Relaxed structures: P42/mnm MgF2(101) on P21212 As2SO6(001)

2 cells of MgF2(101) on 1 of As2SO6(001), with [010] along [100]; the film is strained by +4.4% and +0.6% in the plane and −1.7% along its normal. The learned potential PET-MAD placed the film on the substrate, for up to three pairs of terminations. DFT then relaxed up to 6 Å on each side of the interface, with the rest of the substrate held and the rest of the film rigid, and the same atoms of each slab alone.

The interface (16 As, 64 F, 32 Mg, 48 O and 8 S atoms), relaxed in r2SCAN+rVV10:
168
Lattice="4.6138 0 0 0 11.4766 0 0 0 51.2" pbc="T T F"
O 2.846 4.641 6.672
O 1.692 6.801 6.665
S 2.292 5.737 7.422
As 3.345 2.289 7.459
As 1.267 9.22 7.458
O 0.397 2.791 7.724
O 4.209 8.739 7.721
O 3.558 0.543 8.281
O 3.41 6.267 8.333
O 1.085 10.937 8.31
O 1.244 5.235 8.429
O 1.915 8.481 8.947
O 2.7 2.986 8.97
S 0.002 0.009 9.239
As 1.04 3.545 9.235
As 3.581 7.932 9.21
O 0.572 1.081 10.03
O 4.017 10.431 10.025
O 2.887 4.669 11.338
O 1.727 6.805 11.335
S 2.307 5.738 12.116
As 3.384 2.21 12.182
As 1.23 9.267 12.182
O 0.434 2.746 12.461
O 4.18 8.73 12.461
O 3.538 0.527 13.081
O 1.231 5.212 13.053
O 3.383 6.265 13.053
O 1.076 10.95 13.081
O 2.741 2.992 13.674
O 1.873 8.485 13.674
S 0 0 14.019
As 1.077 3.529 13.953
As 3.537 7.948 13.953
O 0.577 1.068 14.799
O 4.036 10.409 14.799
O 2.884 4.671 16.001
O 1.729 6.806 16.001
As 3.384 2.21 16.847
S 2.307 5.738 16.78
As 1.23 9.267 16.847
O 0.434 2.746 17.125
O 4.18 8.73 17.125
O 3.538 0.527 17.746
O 1.231 5.212 17.718
O 3.383 6.265 17.718
O 1.076 10.95 17.746
O 2.741 2.992 18.339
O 1.873 8.485 18.339
As 1.077 3.529 18.618
As 3.537 7.948 18.618
S 0 0 18.684
O 0.581 1.067 19.47
O 4.032 10.405 19.466
O 1.731 6.797 20.644
O 2.901 4.654 20.669
S 2.316 5.734 21.431
As 3.379 2.124 21.65
As 1.195 9.314 21.615
O 0.42 2.68 21.882
O 4.147 8.807 21.897
O 1.234 5.213 22.374
O 3.394 6.276 22.37
O 1.112 11.016 22.557
O 3.53 0.484 22.689
O 1.835 8.423 23.035
O 2.73 3.032 23.052
As 1.072 3.562 23.327
As 3.498 7.923 23.338
S 0.063 0.004 23.558
O 0.583 1.127 24.317
O 4.257 10.332 24.34
F 2.554 5.967 25.542
F 2.146 3.174 25.687
F 2.279 8.793 25.661
F 2.639 0.311 25.8
Mg 1.289 1.528 26.348
Mg 3.493 10.188 26.341
Mg 3.396 4.445 26.433
Mg 1.391 7.296 26.43
F 4.434 2.781 27.035
F 0.314 5.628 27.025
F 4.511 8.453 27.048
F 0.341 11.333 27.099
F 2.654 10.004 28.136
F 2.101 1.477 28.175
F 2.624 4.31 28.19
F 2.202 7.111 28.164
Mg 1.254 11.261 28.847
Mg 3.558 2.629 28.851
Mg 1.208 5.511 28.877
Mg 3.587 8.402 28.852
F 4.447 0.993 29.597
F 0.324 3.873 29.598
F 4.469 6.749 29.596
F 0.354 9.61 29.596
F 2.655 2.58 30.63
F 2.138 5.448 30.632
F 2.657 8.311 30.616
F 2.151 11.179 30.622
Mg 3.554 0.928 31.365
Mg 1.246 3.798 31.365
Mg 3.554 6.666 31.365
Mg 1.246 9.536 31.365
F 0.342 2.145 32.096
F 4.458 5.015 32.095
F 0.342 7.883 32.096
F 4.458 10.753 32.095
F 2.647 0.839 33.118
F 2.151 3.708 33.118
F 2.647 6.577 33.118
F 2.151 9.446 33.118
Mg 1.246 2.057 33.849
Mg 3.554 4.926 33.849
Mg 1.246 7.795 33.849
Mg 3.554 10.664 33.849
F 0.342 0.404 34.579
F 4.458 3.274 34.578
F 0.342 6.142 34.579
F 4.458 9.012 34.578
F 2.151 1.967 35.602
F 2.647 4.836 35.602
F 2.151 7.705 35.602
F 2.647 10.574 35.602
Mg 1.246 0.316 36.333
Mg 3.554 3.185 36.332
Mg 1.246 6.054 36.333
Mg 3.554 8.923 36.332
F 4.458 1.533 37.062
F 0.342 4.402 37.063
F 4.458 7.271 37.062
F 0.342 10.14 37.063
F 2.151 0.226 38.086
F 2.647 3.095 38.085
F 2.151 5.965 38.086
F 2.647 8.833 38.085
Mg 3.554 1.444 38.816
Mg 1.246 4.313 38.816
Mg 3.554 7.182 38.816
Mg 1.246 10.052 38.816
F 0.342 2.661 39.547
F 4.458 5.53 39.546
F 0.342 8.399 39.547
F 4.458 11.269 39.546
F 2.643 1.363 40.575
F 2.156 4.233 40.575
F 2.643 7.101 40.575
F 2.156 9.971 40.575
Mg 1.272 2.591 41.313
Mg 3.529 5.46 41.312
Mg 1.272 8.329 41.313
Mg 3.529 11.199 41.312
F 0.32 0.958 41.997
F 4.483 3.829 41.997
F 0.32 6.697 41.997
F 4.483 9.568 41.997
F 2.181 2.484 43.123
F 2.621 5.353 43.123
F 2.181 8.222 43.123
F 2.621 11.091 43.123
Mg 1.104 0.806 43.772
Mg 3.7 3.675 43.771
Mg 1.104 6.545 43.772
Mg 3.7 9.413 43.771
F 4.533 2.13 44.529
F 0.267 5.002 44.528
F 4.533 7.868 44.529
F 0.267 10.74 44.528

The strained slab of P42/mnm MgF2(101) alone (64 F and 32 Mg atoms), relaxed in r2SCAN+rVV10:
96
Lattice="4.6138 0 0 0 11.4766 0 0 0 32" pbc="T T F"
F 2.574 0.244 6.565
F 2.218 3.114 6.565
F 2.574 5.982 6.565
F 2.219 8.852 6.565
Mg 1.389 1.567 7.312
Mg 3.404 4.436 7.312
Mg 1.389 7.305 7.312
Mg 3.404 10.175 7.312
F 4.484 2.753 7.966
F 0.31 5.621 7.965
F 4.483 8.49 7.965
F 0.311 11.358 7.964
F 2.167 1.411 9.089
F 2.626 4.279 9.089
F 2.167 7.149 9.089
F 2.626 10.018 9.088
Mg 3.578 2.645 9.769
Mg 1.216 5.514 9.769
Mg 3.578 8.384 9.769
Mg 1.216 11.253 9.769
F 4.463 1.007 10.514
F 0.332 3.876 10.514
F 4.463 6.745 10.514
F 0.332 9.614 10.514
F 2.652 2.576 11.535
F 2.142 5.445 11.535
F 2.652 8.314 11.535
F 2.142 11.184 11.535
Mg 3.551 0.931 12.277
Mg 1.243 3.801 12.277
Mg 3.551 6.669 12.277
Mg 1.243 9.539 12.277
F 0.34 2.148 13.007
F 4.456 5.018 13.007
F 0.34 7.886 13.007
F 4.456 10.756 13.007
F 2.645 0.841 14.03
F 2.149 3.711 14.03
F 2.645 6.58 14.03
F 2.149 9.449 14.03
Mg 1.243 2.06 14.761
Mg 3.551 4.928 14.76
Mg 1.243 7.798 14.761
Mg 3.551 10.667 14.76
F 0.34 0.407 15.491
F 4.456 3.277 15.49
F 0.34 6.145 15.491
F 4.456 9.015 15.49
F 2.149 1.97 16.514
F 2.645 4.839 16.514
F 2.149 7.708 16.514
F 2.645 10.577 16.514
Mg 1.243 0.319 17.244
Mg 3.551 3.188 17.244
Mg 1.243 6.057 17.244
Mg 3.551 8.926 17.244
F 4.456 1.536 17.974
F 0.34 4.404 17.975
F 4.456 7.274 17.974
F 0.34 10.143 17.975
F 2.149 0.229 18.998
F 2.645 3.098 18.997
F 2.149 5.967 18.998
F 2.645 8.836 18.997
Mg 3.551 1.447 19.728
Mg 1.243 4.316 19.728
Mg 3.551 7.185 19.728
Mg 1.243 10.054 19.728
F 0.34 2.664 20.459
F 4.456 5.533 20.458
F 0.34 8.402 20.459
F 4.456 11.272 20.458
F 2.64 1.366 21.487
F 2.154 4.236 21.487
F 2.64 7.104 21.487
F 2.154 9.974 21.487
Mg 1.269 2.594 22.225
Mg 3.527 5.463 22.224
Mg 1.269 8.332 22.225
Mg 3.527 11.202 22.224
F 0.318 0.961 22.909
F 4.481 3.832 22.909
F 0.318 6.7 22.909
F 4.481 9.57 22.909
F 2.179 2.487 24.034
F 2.619 5.356 24.034
F 2.179 8.225 24.034
F 2.619 11.094 24.034
Mg 1.101 0.809 24.684
Mg 3.698 3.678 24.682
Mg 1.101 6.548 24.684
Mg 3.698 9.416 24.682
F 4.53 2.132 25.441
F 0.265 5.005 25.44
F 4.53 7.871 25.441
F 0.265 10.743 25.44
